Relaxed structures: Cmcm SnSe(010) on Pm-3m BaSnO3(110)

4 cells of SnSe(010) on 3 of BaSnO3(110), with [101] along [1-10]; the film is strained by +3.1% and −2.8% in the plane and +0.1% along its normal. The learned potential PET-MAD placed the film on the substrate, for up to three pairs of terminations. DFT then relaxed up to 6 Å on each side of the interface, with the rest of the substrate held and the rest of the film rigid, and the same atoms of each slab alone.

The interface (21 Ba, 63 O, 32 Se and 53 Sn atoms), relaxed in r2SCAN+rVV10:
169
Lattice="0 5.8312 0 -12.3698 0 0 0 0 56" pbc="T T F"
O -10.307 4.471 6.556
O -6.184 4.471 6.556
O -2.061 4.471 6.556
Ba -8.245 5.684 7.564
Ba -4.122 5.684 7.564
Ba 0.001 5.684 7.564
O -8.245 2.621 7.708
O -4.122 2.621 7.708
O 0.001 2.621 7.708
Sn -10.307 2.974 7.805
Sn -6.183 2.974 7.805
Sn -2.06 2.974 7.805
O -10.308 1.304 9.004
O -6.185 1.304 9.004
O -2.061 1.304 9.004
O -10.312 4.23 9.376
O -6.188 4.23 9.376
O -2.065 4.23 9.376
O -8.247 0.017 10.635
O -4.124 0.017 10.635
O -0.001 0.017 10.635
Sn -10.309 5.826 10.639
Sn -6.185 5.826 10.639
Sn -2.062 5.826 10.639
Ba -8.249 2.889 10.686
Ba -4.126 2.889 10.686
Ba -0.003 2.889 10.686
O -10.308 1.458 12.108
O -6.185 1.458 12.108
O -2.062 1.458 12.108
O -10.308 4.373 12.108
O -6.185 4.373 12.108
O -2.062 4.373 12.108
Ba -8.246 0 13.566
Ba -4.123 0 13.566
Ba 0 0 13.566
Sn -10.308 2.916 13.566
O -8.246 2.916 13.566
Sn -6.185 2.916 13.566
O -4.123 2.916 13.566
Sn -2.062 2.916 13.566
O 0 2.916 13.566
O -10.308 1.458 15.024
O -6.185 1.458 15.024
O -2.062 1.458 15.024
O -10.308 4.373 15.024
O -6.185 4.373 15.024
O -2.062 4.373 15.024
Sn -10.308 0 16.482
O -8.246 0 16.482
Sn -6.185 0 16.482
O -4.123 0 16.482
Sn -2.062 0 16.482
O 0 0 16.482
Ba -8.246 2.916 16.482
Ba -4.123 2.916 16.482
Ba 0 2.916 16.482
O -10.308 1.458 17.939
O -6.185 1.458 17.939
O -2.062 1.458 17.939
O -10.308 4.373 17.939
O -6.185 4.373 17.939
O -2.062 4.373 17.939
Ba -8.246 0 19.397
Ba -4.123 0 19.397
Ba 0 0 19.397
Sn -10.308 2.916 19.397
O -8.246 2.916 19.397
Sn -6.185 2.916 19.397
O -4.123 2.916 19.397
Sn -2.062 2.916 19.397
O 0 2.916 19.397
O -10.308 1.458 20.855
O -6.185 1.458 20.855
O -2.062 1.458 20.855
O -10.308 4.373 20.855
O -6.185 4.373 20.855
O -2.062 4.373 20.855
Ba 0 2.894 22.246
O -0.003 0.049 22.293
Ba -8.214 2.905 22.294
Ba -4.161 2.905 22.304
Sn -10.32 5.828 22.3
Sn -6.181 5.817 22.339
Sn -2.059 5.827 22.301
O -8.259 5.828 22.359
O -4.114 5.829 22.356
O -10.425 4.323 23.682
O -6.192 4.275 23.699
O -1.953 4.301 23.655
O -10.331 1.325 23.918
O -2.045 1.316 23.923
O -6.189 1.361 23.897
O -8.289 2.842 25.077
O -4.102 2.829 25.125
Sn -10.321 2.958 25.134
Sn -2.051 2.957 25.122
Ba -8.244 5.818 25.236
Ba -4.13 0.001 25.341
O -12.364 2.657 25.27
Sn -6.194 2.94 25.288
Ba -0.003 5.725 25.295
O -6.174 4.643 26.406
O -10.296 4.354 26.549
O -2.067 4.399 26.5
Se -6.432 1.786 27.672
Sn -2.701 3.26 28.247
Sn -9.612 3.887 28.535
Sn -6.435 4.999 28.45
Se -9.955 0.762 28.841
Sn -0.3 0.663 28.902
Se -3.753 5.576 28.934
Se -0.112 3.492 29.166
Sn -6.266 2.835 30.833
Se -3.679 2.756 31.341
Se -0.656 0.466 31.528
Se -6.79 0.378 31.628
Sn -9.497 0.686 31.628
Sn -3.474 0.073 31.682
Se -9.715 3.665 31.686
Sn -0.046 3.572 31.936
Sn -11.463 1.683 34.709
Sn -5.278 1.683 34.709
Sn -8.37 4.598 34.709
Sn -2.185 4.598 34.709
Se -8.37 1.684 34.965
Se -2.186 1.684 34.965
Se -11.463 4.6 34.965
Se -5.278 4.6 34.965
Se -11.462 1.683 37.417
Se -5.277 1.683 37.417
Se -8.369 4.599 37.417
Se -2.184 4.599 37.417
Sn -8.371 1.681 37.674
Sn -2.186 1.681 37.674
Sn -11.463 4.596 37.674
Sn -5.279 4.596 37.674
Sn -6.824 0.225 40.585
Sn -0.639 0.225 40.585
Sn -9.916 3.141 40.585
Sn -3.732 3.141 40.585
Se -9.917 0.226 40.842
Se -3.732 0.226 40.842
Se -6.824 3.142 40.842
Se -0.639 3.142 40.842
Se -6.823 0.225 43.294
Se -0.638 0.225 43.294
Se -9.916 3.141 43.294
Se -3.731 3.141 43.294
Sn -9.917 0.223 43.551
Sn -3.732 0.223 43.551
Sn -6.825 3.139 43.551
Sn -0.64 3.139 43.551
Sn -11.721 1.45 46.489
Sn -5.536 1.45 46.489
Sn -8.628 4.365 46.489
Sn -2.443 4.365 46.489
Se -8.325 1.498 46.778
Se -2.14 1.498 46.778
Se -11.418 4.414 46.778
Se -5.233 4.414 46.778
Se -11.413 1.512 49.191
Se -5.228 1.512 49.191
Se -8.32 4.428 49.191
Se -2.136 4.428 49.191
Sn -8.614 1.48 49.483
Sn -2.429 1.48 49.483
Sn -11.706 4.396 49.483
Sn -5.521 4.396 49.483

The strained slab of Cmcm SnSe(010) alone (32 Se and 32 Sn atoms), relaxed in r2SCAN+rVV10:
64
Lattice="0 5.8312 0 -12.3698 0 0 0 0 34.56" pbc="T T F"
Sn -7.061 0.044 6.955
Sn -0.876 0.047 6.955
Sn -9.946 2.954 6.951
Sn -3.761 2.956 6.953
Se -9.872 0.092 7.235
Se -3.688 0.099 7.235
Se -7.132 3.009 7.229
Se -0.948 3.008 7.229
Se -6.795 0.09 9.646
Se -0.61 0.088 9.646
Se -10.209 3.007 9.641
Se -4.024 3.013 9.645
Sn -10.157 0.027 9.935
Sn -3.972 0.029 9.935
Sn -0.667 2.949 9.928
Sn -6.853 2.95 9.929
Sn -11.572 1.564 12.865
Sn -5.387 1.564 12.865
Sn -8.479 4.48 12.865
Sn -2.294 4.48 12.865
Se -8.479 1.566 13.121
Se -2.294 1.566 13.121
Se -11.572 4.481 13.121
Se -5.387 4.481 13.121
Se -11.571 1.565 15.573
Se -5.386 1.565 15.573
Se -8.478 4.48 15.573
Se -2.293 4.48 15.573
Sn -8.48 1.562 15.83
Sn -2.295 1.562 15.83
Sn -11.572 4.478 15.83
Sn -5.387 4.478 15.83
Sn -6.933 0.106 18.741
Sn -0.748 0.106 18.741
Sn -10.025 3.022 18.741
Sn -3.84 3.022 18.741
Se -10.025 0.108 18.998
Se -3.841 0.108 18.998
Se -6.933 3.023 18.998
Se -0.748 3.023 18.998
Se -6.932 0.107 21.45
Se -0.747 0.107 21.45
Se -10.024 3.022 21.45
Se -3.84 3.022 21.45
Sn -10.026 0.104 21.707
Sn -3.841 0.104 21.707
Sn -6.934 3.02 21.707
Sn -0.749 3.02 21.707
Sn -11.829 1.331 24.645
Sn -5.645 1.331 24.645
Sn -8.737 4.247 24.645
Sn -2.552 4.247 24.645
Se -8.434 1.38 24.934
Se -2.249 1.38 24.934
Se -11.526 4.295 24.934
Se -5.341 4.295 24.934
Se -11.522 1.394 27.347
Se -5.337 1.394 27.347
Se -8.429 4.309 27.347
Se -2.244 4.309 27.347
Sn -8.723 1.362 27.639
Sn -2.538 1.362 27.639
Sn -11.815 4.277 27.639
Sn -5.63 4.277 27.639
